Relaxed structures: Fm-3m Cs2ZrCl6(100) on I-42m Cu2WS4(001)

1 cell of Cs2ZrCl6(100) on 2 of Cu2WS4(001), with [011] along [110]; the film is strained by +4.6% and +4.6% in the plane and −4.6% along its normal. The learned potential PET-MAD placed the film on the substrate, for up to three pairs of terminations. DFT then relaxed up to 6 Å on each side of the interface, with the rest of the substrate held and the rest of the film rigid, and the same atoms of each slab alone.

The interface (24 Cl, 8 Cs, 16 Cu, 32 S, 8 W and 4 Zr atoms), relaxed in r2SCAN+rVV10:
92
Lattice="5.3975 5.3975 0 -5.3975 5.3975 0 0 0 53.76" pbc="T T F"
S 1.407 1.408 6.877
S -1.409 3.987 6.877
S 3.988 3.987 6.877
S 1.407 6.806 6.877
Cu 0 2.694 8.18
W 2.698 2.698 8.164
Cu -2.701 5.398 8.176
Cu 2.697 5.398 8.176
Cu 0 8.092 8.18
W 2.698 8.096 8.164
S 1.409 3.984 9.463
S -1.416 6.807 9.463
S 3.982 6.808 9.463
S 1.409 9.381 9.463
S 1.288 1.288 11.995
S -1.288 4.109 11.995
S 4.109 4.109 11.995
S 1.288 6.685 11.995
W 0 0 13.284
Cu 0 2.699 13.284
Cu -2.699 5.397 13.284
W 0 5.397 13.284
Cu 2.699 5.397 13.284
Cu 0 8.096 13.284
S -1.288 1.288 14.572
S -4.109 4.109 14.572
S 1.288 4.109 14.572
S -1.288 6.685 14.572
S 1.411 1.411 17.047
S -1.411 3.987 17.047
S 3.987 3.987 17.047
S 1.411 6.808 17.047
W -2.699 2.699 18.336
Cu 0 2.699 18.336
W 2.699 2.699 18.336
Cu -2.699 5.397 18.336
Cu 2.699 5.397 18.336
Cu 0 8.096 18.336
S -1.411 1.411 19.625
S -3.987 3.987 19.625
S 1.411 3.987 19.625
S -1.411 6.808 19.625
S -4.105 6.686 22.131
S 1.28 6.672 22.133
S -1.29 9.501 22.113
S -1.288 4.106 22.154
Cu 0.007 2.693 23.435
Cu -2.7 5.402 23.433
W 0 5.393 23.445
Cu 2.696 5.377 23.409
Cu -0.014 8.089 23.407
W -0.004 10.787 23.408
S 1.3 4.107 24.725
S -1.286 6.693 24.724
S 4.104 6.672 24.705
S 1.281 9.496 24.704
Cl -1.452 3.932 27.107
Cs -4.104 6.665 27.458
Cl -1.412 1.455 29.593
Zr -1.436 3.938 29.593
Cl 1.049 3.936 29.594
Cl -3.919 3.962 29.601
Cl -1.438 6.422 29.601
Cl -1.434 3.931 32.048
Cs 1.272 6.639 31.996
Cl -1.429 9.337 32.045
Cs -4.132 6.642 32.09
Cl 1.478 3.957 34.505
Cl 3.981 6.43 34.504
Cl -1.448 6.846 34.504
Zr -1.429 9.337 34.505
Cl 1.062 9.321 34.506
Cl -1.43 3.941 36.968
Cs -4.127 6.64 36.963
Cs 1.27 6.641 36.964
Cl -1.43 9.338 36.962
Cl -1.448 1.449 39.424
Zr -1.429 3.939 39.425
Cl 1.062 3.923 39.426
Cl -3.919 3.957 39.425
Cl -1.417 6.43 39.424
Cs 1.272 6.638 41.836
Cl -1.426 3.937 41.884
Cs -4.131 6.644 41.931
Cl -1.434 9.338 41.898
Cl 3.952 6.419 44.346
Cl -1.413 6.855 44.343
Cl 1.051 9.318 44.338
Cl 1.488 3.953 44.352
Zr -1.43 9.335 44.354
Cs 1.269 6.642 46.505
Cl -1.418 9.333 46.841

The strained slab of Fm-3m Cs2ZrCl6(100) alone (24 Cl, 8 Cs and 4 Zr atoms), relaxed in r2SCAN+rVV10:
36
Lattice="5.3975 5.3975 0 -5.3975 5.3975 0 0 0 33.6" pbc="T T F"
Cl -1.426 3.929 6.925
Cs -4.13 6.636 7.26
Cl -1.41 1.458 9.426
Zr -1.423 3.939 9.411
Cl 1.057 3.919 9.419
Cl -3.904 3.958 9.422
Cl -1.437 6.42 9.413
Cs 1.273 6.642 11.829
Cl -1.421 3.944 11.866
Cs -4.121 6.646 11.926
Cl -1.424 9.336 11.881
Cl 1.485 3.961 14.339
Cl 3.988 6.434 14.338
Cl -1.441 6.85 14.338
Zr -1.422 9.34 14.339
Cl 1.069 9.324 14.34
Cl -1.423 3.945 16.802
Cs -4.12 6.643 16.798
Cs 1.277 6.645 16.799
Cl -1.423 9.342 16.796
Cl -1.441 1.453 19.259
Zr -1.422 3.943 19.259
Cl 1.069 3.927 19.261
Cl -3.912 3.96 19.26
Cl -1.41 6.434 19.259
Cl -1.419 3.94 21.718
Cs 1.279 6.642 21.671
Cl -1.427 9.342 21.733
Cs -4.124 6.648 21.765
Cl 1.495 3.957 24.186
Cl 3.959 6.423 24.181
Cl -1.406 6.859 24.177
Zr -1.423 9.339 24.189
Cl 1.058 9.322 24.172
Cs 1.276 6.646 26.34
Cl -1.411 9.337 26.675
